Relaxed crystal structures

Rb3Sb2I6Br3 (P-3m1), relaxed in r2SCAN+rVV10:
{"group": "P-3m1", "cell": {"a": 8.173, "c": 10.027}, "sites": [["Rb", "1a", 0, 0, 0], ["Rb", "2d", "1/3", "2/3", 0.2992], ["Sb", "2d", "1/3", "2/3", 0.8231], ["I", "6i", 0.1634, 0.8366, 0.6683], ["Br", "3e", 0.5, 0, 0]]}

Mg2SbSe3Br (P-3m1), relaxed in r2SCAN+rVV10:
{"group": "P-3m1", "cell": {"a": 7.748, "c": 7.985}, "sites": [["Mg", "1a", 0, 0, 0], ["Mg", "3e", 0.5, 0, 0], ["Sb", "2d", "1/3", "2/3", 0.3569], ["Br", "2d", "1/3", "2/3", 0.8113], ["Se", "6i", 0.167, 0.833, 0.1965]]}

MgSb2Te4 (P-3m1), relaxed in r2SCAN+rVV10:
{"group": "P-3m1", "cell": {"a": 8.694, "c": 7.357}, "sites": [["Sb", "1a", 0, 0, 0], ["Sb", "3e", 0.5, 0, 0], ["Mg", "2d", "1/3", "2/3", 0.3983], ["Te", "2d", "1/3", "2/3", 0.7689], ["Te", "6i", 0.1638, 0.8362, 0.2454]]}

Li3Mg6Sb3N2 (P-3m1), relaxed in r2SCAN+rVV10:
{"group": "P-3m1", "cell": {"a": 6.181, "c": 7.632}, "sites": [["Sb", "1a", 0, 0, 0], ["Sb", "2d", "1/3", "2/3", 0.3589], ["N", "2d", "1/3", "2/3", 0.8431], ["Mg", "6i", 0.1753, 0.8247, 0.7004], ["Li", "3e", 0.5, 0, 0]]}

Mg9SiSb2N2 (P-3m1), relaxed in r2SCAN+rVV10:
{"group": "P-3m1", "cell": {"a": 6.103, "c": 7.513}, "sites": [["Si", "1a", 0, 0, 0], ["Sb", "2d", "1/3", "2/3", 0.345], ["N", "2d", "1/3", "2/3", 0.8383], ["Mg", "6i", 0.1669, 0.8331, 0.6847], ["Mg", "3e", 0.5, 0, 0]]}

Ca9SiSb2N2 (P-3m1), relaxed in r2SCAN:
{"group": "P-3m1", "cell": {"a": 6.878, "c": 8.448}, "sites": [["Si", "1a", 0, 0, 0], ["Sb", "2d", "1/3", "2/3", 0.3384], ["N", "2d", "1/3", "2/3", 0.8325], ["Ca", "6i", 0.1695, 0.8305, 0.6822], ["Ca", "3e", 0.5, 0, 0]]}

Ca9C2Sb2Te (P-3m1), relaxed in r2SCAN:
{"group": "P-3m1", "cell": {"a": 7.085, "c": 8.682}, "sites": [["Te", "1a", 0, 0, 0], ["Sb", "2d", "1/3", "2/3", 0.3353], ["C", "2d", "1/3", "2/3", 0.831], ["Ca", "6i", 0.175, 0.825, 0.6697], ["Ca", "3e", 0.5, 0, 0]]}

Sr3Ca6SiSb2N2 (P-3m1), relaxed in r2SCAN+rVV10:
{"group": "P-3m1", "cell": {"a": 7.023, "c": 8.647}, "sites": [["Si", "1a", 0, 0, 0], ["Sb", "2d", "1/3", "2/3", 0.3425], ["N", "2d", "1/3", "2/3", 0.8143], ["Ca", "6i", 0.1709, 0.8291, 0.6749], ["Sr", "3e", 0.5, 0, 0]]}

Ba6Ca3SiSb2N2 (P-3m1), relaxed in r2SCAN+rVV10:
{"group": "P-3m1", "cell": {"a": 7.335, "c": 9.152}, "sites": [["Si", "1a", 0, 0, 0], ["Sb", "2d", "1/3", "2/3", 0.315], ["N", "2d", "1/3", "2/3", 0.8527], ["Ba", "6i", 0.1661, 0.8339, 0.6917], ["Ca", "3e", 0.5, 0, 0]]}

Ca6Mg3SiSb2N2 (P-3m1), relaxed in r2SCAN+rVV10:
{"group": "P-3m1", "cell": {"a": 6.599, "c": 8.126}, "sites": [["Si", "1a", 0, 0, 0], ["Sb", "2d", "1/3", "2/3", 0.3396], ["N", "2d", "1/3", "2/3", 0.8634], ["Ca", "6i", 0.1681, 0.8319, 0.6923], ["Mg", "3e", 0.5, 0, 0]]}

Sc2SbNSe3 (P-3m1), relaxed in r2SCAN+rVV10:
{"group": "P-3m1", "cell": {"a": 7.351, "c": 6.454}, "sites": [["Sc", "1a", 0, 0, 0], ["Sc", "3e", 0.5, 0, 0], ["Sb", "2d", "1/3", "2/3", 0.5612], ["N", "2d", "1/3", "2/3", 0.8652], ["Se", "6i", 0.1626, 0.8374, 0.2567]]}

Mg2SbSe3F (P-3m1), relaxed in r2SCAN+rVV10:
{"group": "P-3m1", "cell": {"a": 7.279, "c": 6.908}, "sites": [["Mg", "1a", 0, 0, 0], ["Mg", "3e", 0.5, 0, 0], ["Sb", "2d", "1/3", "2/3", 0.4381], ["F", "2d", "1/3", "2/3", 0.9112], ["Se", "6i", 0.1593, 0.8407, 0.2493]]}

Zr2SbON3 (P-3m1), relaxed in r2SCAN:
{"group": "P-3m1", "cell": {"a": 6.492, "c": 6.753}, "sites": [["Zr", "1a", 0, 0, 0], ["Zr", "3e", 0.5, 0, 0], ["Sb", "2d", "1/3", "2/3", 0.3555], ["O", "2d", "1/3", "2/3", 0.8524], ["N", "6i", 0.174, 0.826, 0.1748]]}

NaSc3Sb2O8 (P-3m1), relaxed in r2SCAN+rVV10:
{"group": "P-3m1", "cell": {"a": 6.376, "c": 6.584}, "sites": [["Na", "1a", 0, 0, 0], ["Sc", "3e", 0.5, 0, 0], ["Sb", "2d", "1/3", "2/3", 0.3731], ["O", "2d", "1/3", "2/3", 0.8566], ["O", "6i", 0.1877, 0.8123, 0.1924]]}
